Relaxed structures: Sr0.5Ca0.5Zr0.75Sn0.25O3/Ba0.5Sr0.5HfO3 on SrHf0.75Ti0.25O3(001)

Each layer is strained to the substrate's lattice, and an alloy is one ordered cell. In a superlattice, the layers' middles were held while the interfaces relaxed.

Bulk Sr0.5Ca0.5Zr0.75Sn0.25O3, strained in its (001) plane, started from a⁻a⁻c⁺ tilts (Sr0.5Ca0.5Zr0.75Sn0.25O3), relaxed in r2SCAN:
{"group": "P-1", "cell": {"a": 5.716, "b": 5.716, "c": 8.113, "alpha": 90.0, "beta": 90.17, "gamma": 90.0}, "sites": [["Ca", "2i", 0.4632, 0.9938, 0.7473], ["O", "2i", 0.0469, 0.0749, 0.7497], ["O", "2i", 0.2009, 0.7005, 0.9663], ["O", "2i", 0.2111, 0.7071, 0.5352], ["O", "2i", 0.2957, 0.2077, 0.4468], ["O", "2i", 0.3013, 0.1994, 0.054], ["O", "2i", 0.4932, 0.5938, 0.2522], ["Sn", "1h", 0.5, 0.5, 0.5], ["Sr", "2i", 0.036, 0.4943, 0.2517], ["Zr", "1a", 0, 0, 0], ["Zr", "1b", 0, 0, 0.5], ["Zr", "1e", 0.5, 0.5, 0]]}

Bulk Sr0.5Ca0.5Zr0.75Sn0.25O3, strained in its (001) plane, started from a⁻a⁻c⁻ tilts (Sr0.5Ca0.5Zr0.75Sn0.25O3), relaxed in r2SCAN:
{"group": "P-1", "cell": {"a": 5.716, "b": 5.716, "c": 8.158, "alpha": 90.08, "beta": 90.19, "gamma": 90.0}, "sites": [["Ca", "2i", 0.011, 0.513, 0.264], ["O", "2i", 0.0458, 0.9366, 0.25], ["O", "2i", 0.195, 0.6947, 0.9443], ["O", "2i", 0.2011, 0.3032, 0.5014], ["O", "2i", 0.2919, 0.7887, 0.5424], ["O", "2i", 0.3081, 0.1919, 0.9992], ["O", "2i", 0.4369, 0.5436, 0.2516], ["Sn", "1h", 0.5, 0.5, 0.5], ["Sr", "2i", 0.4955, 0.9958, 0.2458], ["Zr", "1a", 0, 0, 0], ["Zr", "1b", 0, 0, 0.5], ["Zr", "1e", 0.5, 0.5, 0]]}

A superlattice of the two layers (5 Ba, 6 Ca, 11 Hf, 72 O, 3 Sn, 13 Sr and 10 Zr atoms), relaxed in r2SCAN:
120
Lattice="5.716 0 0 0 5.716 0 0.0016 0.0776 49.5363" pbc="T T T"
Hf 5.702 0.013 -0.004
O 4.018 1.147 0.096
O 4.621 3.98 0.276
O 0.129 0.091 2.11
O 2.661 2.828 2.11
Ba 2.865 5.695 2.11
Sr 0.032 2.816 2.165
O 4.076 4.486 4.143
O 4.535 1.676 4.18
Hf 2.843 2.845 4.215
Hf 0.01 5.71 4.214
O 1.663 1.185 4.287
O 1.152 4.01 4.274
Sr 5.7 2.842 6.326
O 2.897 2.865 6.321
Ba 2.866 5.701 6.32
O 5.685 5.721 6.322
O 4.05 1.192 8.426
O 1.153 1.705 8.426
Hf 2.858 2.858 8.426
O 4.563 4.011 8.426
O 1.666 4.524 8.426
Hf 0 5.716 8.426
Sr 0 2.858 10.532
O 2.858 2.858 10.532
O 0 5.716 10.532
Ba 2.858 5.716 10.532
O 1.666 1.192 12.638
O 4.563 1.705 12.638
Hf 2.858 2.858 12.638
O 1.153 4.011 12.638
O 4.05 4.524 12.638
Hf 0 5.716 12.638
Sr 0 2.858 14.745
O 2.858 2.858 14.745
O 0 5.716 14.745
Ba 2.858 5.716 14.745
O 1.143 1.714 16.815
Hf 2.847 2.864 16.849
O 1.662 4.531 16.83
Hf 0.001 5.724 16.847
O 4.052 1.206 16.868
O 4.547 4.026 16.874
Sr 0.019 2.888 18.922
O 0.061 5.71 18.948
O 2.755 2.845 18.951
Ba 2.85 5.736 18.96
O 4.583 1.729 20.923
O 4.012 4.565 20.999
Hf 2.872 2.87 21.058
O 1.161 4.025 21.096
Hf 5.706 5.727 21.054
O 1.676 1.188 21.243
O 3.115 2.869 23.128
Sr 5.691 2.891 23.07
O 5.471 5.633 23.119
Sr 2.897 5.748 23.125
O 1.112 1.736 24.93
O 1.757 4.597 24.994
Zr 2.837 2.826 25.219
Zr 0.028 5.689 25.204
O 3.987 1.114 25.374
O 4.598 3.962 25.553
O 0.397 0.253 27.236
Ca 0.007 2.65 27.226
Sr 2.896 5.523 27.235
O 2.359 2.892 27.264
O 4.548 4.023 28.82
O 4.04 1.204 28.988
Sn 2.875 2.871 29.266
Zr 0.003 5.726 29.264
O 1.685 4.522 29.541
O 1.195 1.7 29.682
Sr 2.829 0.227 31.271
O 3.402 2.84 31.271
Ca 0.043 3.087 31.257
O 5.288 5.46 31.285
O 1.14 1.751 32.873
O 1.713 4.597 33.038
Zr 2.859 2.888 33.311
Zr 0.001 5.746 33.311
O 4.005 1.179 33.584
O 4.577 4.025 33.749
O 0.429 0.304 35.342
Ca 5.681 2.683 35.361
O 2.323 2.933 35.357
Sr 2.891 5.546 35.353
O 4.53 4.066 36.936
O 4.043 1.248 37.082
Sn 2.859 2.9 37.367
Zr 0.001 5.758 37.367
O 1.675 4.552 37.653
O 1.188 1.733 37.799
Sr 2.827 0.253 39.382
O 3.395 2.867 39.378
Ca 0.036 3.116 39.373
O 5.289 5.496 39.393
O 1.141 1.778 40.978
O 1.711 4.626 41.156
Zr 2.858 2.915 41.42
Zr 5.715 5.776 41.423
O 4.002 1.206 41.691
O 4.575 4.055 41.866
O 0.421 0.352 43.455
Ca 5.677 2.722 43.482
O 2.32 2.946 43.464
Sr 2.889 5.578 43.467
O 4.524 4.101 45.054
O 4.026 1.272 45.222
Zr 0.003 0.072 45.478
Sn 2.841 2.931 45.471
O 1.688 4.608 45.719
O 1.166 1.783 45.936
Sr 2.836 0.261 47.492
O 3.343 2.943 47.475
O 5.352 5.531 47.515
Ca 5.714 3.13 47.559
O 1.159 1.784 49.245
O 1.7 4.639 49.34
Zr 2.898 2.967 49.519
